Relaxed structures from a DFT study of interstitial O in a stack of orthorhombic Hf0.5Zr0.5O2 between TiN(111) electrodes

They can include metastable forms and reference structures, such as a clean host or a free molecule. Learned potentials proposed many of the starting structures, and made any amorphous part.

A periodic cell (Hf36N60O145Ti80Zr36, net moment 1.1 μB), relaxed in r2SCAN:
357
Lattice="15.1531 0 0 0 10.5307 0 -2.4378 1.1262 24.9902" pbc="T T T"
Ti 8.712 0.177 0.007
Ti 1.063 2.747 0.04
Ti 10.142 2.785 0.013
Ti 1.077 8.03 0.04
Ti 4.074 8.114 0.016
Ti 10.203 8.112 -0.001
Ti 2.642 0.188 0.092
Ti 4.069 2.821 0.061
Ti 2.623 5.449 0.082
N 10.198 6.315 1.001
N 10.223 1.036 1.083
N 7.149 1.101 1.076
N 13.229 1.062 1.093
N 2.569 3.682 1.139
N 5.617 3.748 1.105
N 8.674 3.718 1.064
N 11.701 3.68 1.056
N 14.719 3.677 1.101
N 1.087 6.3 1.144
N 13.219 6.309 1.07
N 4.117 6.355 1.131
N 7.147 6.364 1.07
N 11.717 8.932 1.093
N 14.732 8.946 1.123
N 2.578 8.951 1.148
N 5.627 9.002 1.087
N 8.662 8.965 1.069
N 1.088 1.026 1.151
N 4.111 1.087 1.168
Ti 10.188 4.591 2.24
Ti 8.665 7.21 2.229
Ti 8.671 1.948 2.275
Ti 11.713 1.943 2.271
Ti 14.724 1.926 2.324
Ti 5.626 1.971 2.299
Ti 13.216 4.545 2.276
Ti 1.088 4.568 2.325
Ti 4.111 4.593 2.334
Ti 7.168 4.583 2.268
Ti 2.595 7.215 2.341
Ti 5.631 7.234 2.269
Ti 11.714 7.207 2.258
Ti 14.724 7.182 2.324
Ti 1.077 9.84 2.337
Ti 4.136 9.845 2.327
Ti 7.15 9.845 2.264
Ti 10.193 9.849 2.305
Ti 13.219 9.81 2.295
Ti 2.581 1.961 2.352
N 5.64 0.207 3.524
N 8.684 0.193 3.507
N 11.711 0.182 3.532
N 7.164 2.833 3.508
N 10.2 2.821 3.51
N 13.213 2.816 3.543
N 11.705 5.447 3.509
N 5.636 5.472 3.52
N 8.688 5.46 3.491
N 7.167 8.094 3.501
N 10.197 8.075 3.507
N 13.209 8.074 3.548
N 2.594 0.179 3.58
N 14.72 0.183 3.571
N 1.074 2.814 3.582
N 4.107 2.825 3.567
N 2.593 5.445 3.579
N 14.718 5.445 3.563
N 1.077 8.079 3.578
N 4.115 8.083 3.556
Ti 7.178 1.041 4.721
Ti 8.689 3.701 4.715
Ti 7.161 6.326 4.705
Ti 10.191 6.347 4.738
Ti 8.681 8.966 4.722
Ti 13.189 1.041 4.802
Ti 1.093 1.053 4.848
Ti 4.11 1.059 4.796
Ti 10.193 1.078 4.757
Ti -0.433 3.701 4.786
Ti 2.615 3.703 4.833
Ti 5.631 3.692 4.766
Ti 11.693 3.7 4.782
Ti 1.099 6.32 4.838
Ti 4.112 6.318 4.802
Ti 13.186 6.306 4.79
Ti -0.435 8.966 4.799
Ti 2.615 8.96 4.825
Ti 5.648 8.965 4.76
Ti 11.694 8.959 4.794
N 8.687 1.932 5.931
N 5.685 1.955 5.941
N 7.176 4.59 5.876
N 10.191 4.553 5.935
N 5.657 7.218 5.937
N 8.681 7.193 5.928
N 10.18 9.822 5.939
N 7.168 9.877 5.91
N -0.453 1.933 6.01
N 2.622 1.909 6.02
N 11.704 1.966 5.969
N 1.085 4.577 6.009
N 4.142 4.552 6.001
N 13.167 4.604 6.002
N -0.455 7.2 5.998
N 2.613 7.178 6
N 11.695 7.226 5.967
N 1.076 9.839 6.011
N 4.146 9.824 5.964
N 13.158 9.869 6.01
Ti 7.217 2.875 7.017
Ti 5.715 5.44 7.011
Ti 8.673 5.405 7.045
Ti 7.185 8.128 6.992
Ti 5.635 10.749 7.029
Ti 1.078 2.828 7.149
Ti 10.202 2.776 7.115
Ti 13.236 2.879 7.105
Ti -0.481 5.437 7.123
Ti 11.62 5.513 7.092
Ti 1.069 8.091 7.147
Ti 4.184 8.103 7.116
Ti 10.196 8.051 7.114
Ti 13.224 8.141 7.099
Ti -0.505 10.698 7.137
Ti 8.681 10.698 7.051
Ti 11.604 10.784 7.109
Ti 4.202 2.799 7.151
Ti 2.637 5.394 7.172
Ti 2.663 10.635 7.174
O 5.809 9.025 8.133
O 5.836 3.697 8.19
O 7.152 6.368 8.159
O 1.203 1.119 8.355
O 8.702 3.631 8.438
O 1.146 6.409 8.37
O -0.591 8.787 8.445
O 4.23 0.936 8.49
O 9.916 1.031 8.495
O -0.568 3.528 8.45
O 9.942 6.281 8.473
O 8.698 8.831 8.463
Zr 2.675 2.272 9.552
Zr 10.467 4.484 9.57
Zr 0.739 4.73 9.581
Zr 2.616 7.553 9.574
Zr 10.463 9.765 9.569
Zr 0.714 9.99 9.58
Zr 8.097 1.853 9.726
Zr 13.122 1.724 9.824
Zr 4.927 4.425 9.848
Zr 13.1 7.022 9.826
Zr 8.109 7.109 9.775
Zr 4.831 9.654 9.791
O 6.67 0.594 10.612
O 6.646 3.172 10.722
O 11.74 3.199 10.699
O 6.664 5.839 10.701
O 6.614 8.439 10.7
O 11.715 8.467 10.709
O 11.715 0.563 10.819
O 11.711 5.829 10.811
O 1.786 0.723 11.006
O 1.375 3.275 10.98
O -0.808 5.555 11.038
O 1.773 5.984 11.034
O 1.316 8.559 11.026
O 9.181 0.501 11.085
O 9.205 3.123 11.12
O 9.181 5.771 11.077
O -0.805 10.806 11.076
O 4.009 2.901 11.165
O 9.175 8.373 11.18
O 3.954 8.156 11.254
O -1.115 2.794 11.452
O 13.997 8.043 11.487
O 4.393 10.697 11.602
O 4.399 5.421 11.654
Hf 7.743 9.744 11.932
Hf 5.542 1.797 12.003
Hf 10.578 1.842 12.045
Hf 12.914 4.41 12.033
Hf 7.759 4.47 11.962
Hf 5.52 7.079 12.02
Hf 10.588 7.105 12.064
Hf 12.902 9.68 12.054
Hf 0.487 1.788 12.205
Hf 2.711 4.443 12.171
Hf 0.474 7.059 12.221
Hf 2.71 9.701 12.16
O 6.905 0.663 13.235
O 11.909 0.619 13.315
O 6.473 3.295 13.258
O 11.528 3.262 13.283
O 6.908 5.929 13.268
O 11.916 5.883 13.306
O 11.519 8.528 13.295
O 6.467 8.568 13.252
O 1.441 3.164 13.47
O 1.782 5.795 13.501
O 1.437 8.428 13.495
O 1.779 11.065 13.489
O 8.869 3.989 13.743
O 9.539 1.358 13.793
O 9.541 6.617 13.798
O 8.85 9.265 13.755
O -0.594 1.274 13.926
O 4.548 1.402 13.91
O 3.786 3.948 13.935
O -1.245 3.97 13.864
O -0.596 6.536 13.938
O 4.552 6.677 13.939
O -1.25 9.239 13.882
O 3.781 9.226 13.949
Zr 7.85 2.237 14.56
Zr 12.905 2.2 14.615
Zr 10.526 4.834 14.591
Zr 5.472 4.863 14.557
Zr 7.844 7.505 14.557
Zr 12.907 7.472 14.623
Zr 5.468 10.124 14.555
Zr 10.51 10.102 14.592
Zr 2.85 2.16 14.723
Zr 2.848 7.432 14.735
Zr 0.407 4.785 14.758
Zr 0.415 10.053 14.757
O 6.882 0.837 15.841
O 6.502 3.483 15.844
O 6.494 8.742 15.845
O 11.902 0.841 15.898
O 11.542 3.472 15.872
O 6.889 6.099 15.861
O 11.902 6.104 15.888
O 11.538 8.741 15.874
O 1.786 0.847 16.01
O 1.447 3.467 16.028
O 1.782 6.116 16.016
O 1.445 8.739 16.045
O 8.898 2.811 16.336
O 8.896 8.076 16.33
O -1.207 2.793 16.406
O 3.845 2.793 16.448
O 4.462 5.422 16.362
O 9.52 5.423 16.372
O -1.214 8.055 16.419
O 4.467 10.684 16.368
O 9.512 10.698 16.374
O -0.599 5.427 16.499
O 3.841 8.062 16.466
O -0.601 10.694 16.497
Hf 5.528 1.883 17.101
Hf 10.54 1.893 17.134
Hf 7.851 4.516 17.125
Hf 5.521 7.141 17.105
Hf 10.538 7.16 17.122
Hf 7.847 9.782 17.116
Hf 2.824 4.531 17.206
Hf 12.886 4.506 17.168
Hf 2.831 9.791 17.221
Hf 12.878 9.777 17.172
Hf 0.438 1.883 17.258
Hf 0.439 7.152 17.27
O 6.532 3.217 18.402
O 11.537 3.254 18.43
O 6.85 5.857 18.433
O 11.888 5.889 18.44
O 6.515 8.49 18.416
O 11.531 8.513 18.428
O 6.859 11.133 18.421
O 1.773 5.806 18.523
O 1.775 11.076 18.514
O 11.881 11.146 18.46
O 1.462 3.182 18.584
O 1.467 8.444 18.597
O 4.473 1.331 18.795
O 4.467 6.603 18.797
O 9.51 1.375 18.877
O -1.236 3.971 18.917
O 3.857 3.952 18.887
O 8.874 3.987 18.907
O 9.499 6.624 18.854
O -1.234 9.239 18.918
O 3.849 9.215 18.935
O 8.863 9.255 18.877
O -0.591 1.338 19.013
O -0.591 6.6 19.018
Zr 7.881 2.226 19.722
Zr 12.894 2.234 19.724
Zr 5.469 4.837 19.679
Zr 10.515 4.882 19.689
Zr 7.865 7.46 19.701
Zr 12.889 7.502 19.714
Zr 5.477 10.12 19.663
Zr 10.488 10.133 19.708
Zr 2.902 2.161 19.758
Zr 0.416 4.798 19.796
Zr 2.909 7.408 19.784
Zr 0.42 10.062 19.784
O 6.506 3.539 21.002
O 11.454 3.534 21.047
O 11.477 8.807 21.043
O 1.75 11.466 21.039
O 4.238 5.724 21.131
O 6.799 6.145 21.095
O 1.741 6.182 21.056
O 11.919 6.164 21.066
O 6.451 8.778 21.064
O 4.247 10.975 21.146
O 6.785 11.416 21.062
O 11.938 11.431 21.104
O 1.459 3.559 21.235
O 1.425 8.836 21.244
O 3.976 3.066 21.333
O 8.957 8.196 21.319
O -1.229 2.958 21.412
O 9.442 5.626 21.36
O -1.225 8.216 21.409
O 9.444 10.901 21.364
O 8.897 2.928 21.456
O -0.677 5.502 21.494
O 3.869 8.298 21.454
O -0.658 10.773 21.491
Hf 5.405 1.952 22.147
Hf 7.923 9.781 22.125
Hf 0.323 1.921 22.176
Hf 7.929 4.625 22.155
Hf 0.311 7.17 22.195
Hf 5.379 7.211 22.217
Hf 12.86 9.866 22.244
Hf 2.858 9.951 22.232
Hf 10.518 2.006 22.267
Hf 12.826 4.626 22.271
Hf 2.892 4.699 22.267
Hf 10.505 7.262 22.277
O 12.2 3.033 23.621
O 4.555 5.692 23.634
O 11.078 5.653 23.587
O 12.218 8.314 23.619
O 10.936 10.964 23.648
O 6.229 3.039 23.687
O 1.659 5.744 23.676
O 1.618 11.053 23.651
O 4.693 11.149 23.663
O 3.107 3.239 23.78
O 0.204 8.332 23.85
O 7.725 11.014 23.752
O 0.205 3.045 23.854
Ti 10.768 3.942 24.914
Ti 9.296 6.528 24.908
Ti 6.178 6.606 24.925
Ti 10.817 9.223 24.928
Ti 4.657 9.29 24.927
Ti 9.306 1.223 24.984
Ti 12.304 1.309 24.969
Ti 3.164 1.371 24.98
Ti 4.706 4.017 24.972
Ti 3.202 6.611 24.976
Ti 12.318 6.58 24.954
